Relaxed structures: W(110) on Sr-ended SrHfO3(101) (orthorhombic perovskite structure)

The metal film is strained to fit the substrate, and the learned potential PET-MAD placed it. DFT then relaxed the substrate's upper half and the film's two nearest planes, with the rest of the film rigid.

The substrate's slab alone (12 Hf, 36 O and 12 Sr atoms), relaxed in r2SCAN+rVV10:
60
Lattice="0 8.1393 0 -8.1563 0 0 0 0 30.734" pbc="T T F"
O -6.122 2.038 5.5
O -1.865 6.107 5.634
O -4.033 4.129 5.71
O -4.033 8.087 5.711
Hf -6.05 0.064 5.914
Hf -6.05 4.012 5.914
Hf -2.015 4.103 5.939
Hf -2.015 8.111 5.939
O -8.111 0.047 6.132
O -2.011 2.037 6.119
O -8.111 4.029 6.132
O -6.13 6.108 6.062
Sr -4.105 6.106 7.646
Sr -8.143 6.106 7.68
O -5.844 0.319 7.849
Sr -8.049 2.038 7.774
O -5.843 3.756 7.849
Sr -3.907 2.037 7.86
O -2.255 4.36 7.866
O -2.254 7.851 7.866
O -1.764 2.035 9.518
O -5.722 6.105 9.631
O -8.105 4.385 9.659
O -8.106 7.824 9.66
Hf -6.075 0.005 9.916
Hf -1.977 0.008 9.923
Hf -6.074 4.066 9.915
Hf -1.978 4.063 9.923
O -6.416 2.035 10.115
O -4.029 0.301 10.154
O -4.029 3.768 10.154
O -2.215 6.104 10.237
Sr -4.142 6.105 11.825
Sr -0.015 6.105 11.785
O -1.756 0.317 11.936
O -1.758 3.754 11.935
O -6.279 4.375 11.943
O -6.288 7.846 11.944
Sr -8.02 2.032 12.044
Sr -3.906 2.034 11.971
O -5.729 2.038 13.707
O -1.577 6.105 13.737
O -4.02 4.46 13.82
O -4.022 7.747 13.803
Hf -1.989 0.015 14.015
Hf -6.062 4.095 14.027
Hf -1.985 4.06 14.013
Hf -6.063 8.124 14.029
O -8.093 3.677 14.142
O -8.097 0.389 14.166
O -2.419 2.035 14.183
O -6.386 6.107 14.364
Sr -4.001 6.125 15.81
Sr -0.225 6.107 15.848
Sr -4.127 2.045 15.924
Sr -7.854 2.054 15.943
O -5.881 0.334 16.034
O -5.92 3.727 16.037
O -2.057 4.378 16.015
O -2.095 7.815 16.013

The substrate's slab alone (12 Hf, 36 O and 12 Sr atoms), relaxed in r2SCAN+rVV10:
60
Lattice="0 8.1393 0 -8.1563 0 0 0 0 30.734" pbc="T T F"
O -6.122 2.038 5.5
O -1.865 6.107 5.634
O -4.033 4.129 5.71
O -4.033 8.087 5.711
Hf -6.05 0.064 5.914
Hf -6.05 4.012 5.914
Hf -2.015 4.103 5.939
Hf -2.015 8.111 5.939
O -8.111 0.047 6.132
O -2.011 2.037 6.119
O -8.111 4.029 6.132
O -6.13 6.108 6.062
Sr -4.105 6.106 7.646
Sr -8.143 6.106 7.68
O -5.844 0.319 7.849
Sr -8.049 2.038 7.774
O -5.843 3.756 7.849
Sr -3.907 2.037 7.86
O -2.255 4.36 7.866
O -2.254 7.851 7.866
O -1.764 2.035 9.518
O -5.722 6.105 9.631
O -8.105 4.385 9.659
O -8.106 7.824 9.66
Hf -6.075 0.005 9.916
Hf -1.977 0.008 9.923
Hf -6.074 4.066 9.915
Hf -1.978 4.063 9.923
O -6.416 2.035 10.115
O -4.029 0.301 10.154
O -4.029 3.768 10.154
O -2.215 6.104 10.237
Sr -4.144 6.105 11.825
Sr -0.018 6.105 11.783
O -1.747 0.316 11.933
O -1.747 3.755 11.933
O -6.29 4.372 11.94
O -6.291 7.838 11.941
Sr -3.909 2.035 11.977
Sr -8.016 2.035 12.051
O -5.757 2.035 13.694
O -1.584 6.105 13.735
O -4.02 4.447 13.787
O -4.02 7.763 13.787
Hf -1.986 0.013 14.013
Hf -6.056 4.091 14.027
Hf -1.986 4.058 14.013
Hf -6.056 8.119 14.027
O -8.094 0.373 14.178
O -2.408 2.035 14.175
O -8.094 3.698 14.178
O -6.368 6.105 14.372
Sr -4.003 6.105 15.809
Sr -0.236 6.105 15.838
Sr -4.096 2.036 15.936
O -5.875 0.348 16.026
Sr -7.787 2.035 15.951
O -5.875 3.724 16.026
O -2.112 4.402 16.007
O -2.112 7.808 16.007

The strained film alone (36 W atoms), relaxed in r2SCAN+rVV10:
36
Lattice="0 8.1393 0 -8.1563 0 0 0 0 30.734" pbc="T T F"
W -5.846 0.94 18.405
W -3.127 0.94 18.405
W -0.408 0.94 18.405
W -6.752 3.653 18.405
W -4.033 3.653 18.405
W -1.314 3.653 18.405
W -7.658 6.366 18.405
W -4.939 6.366 18.405
W -2.221 6.366 18.405
W -7.659 2.297 20.515
W -4.94 2.297 20.515
W -2.221 2.297 20.515
W -5.846 5.011 20.515
W -3.127 5.011 20.515
W -0.409 5.011 20.515
W -6.752 7.724 20.515
W -4.034 7.724 20.515
W -1.315 7.724 20.515
W -5.848 0.939 22.719
W -3.129 0.939 22.719
W -0.411 0.939 22.719
W -6.755 3.652 22.719
W -4.036 3.652 22.719
W -1.317 3.652 22.719
W -7.661 6.365 22.719
W -4.942 6.365 22.719
W -2.223 6.365 22.719
W -7.661 2.296 24.954
W -4.942 2.296 24.954
W -2.223 2.296 24.954
W -5.848 5.009 24.954
W -3.129 5.009 24.954
W -0.411 5.009 24.954
W -6.754 7.722 24.954
W -4.036 7.722 24.954
W -1.317 7.722 24.954
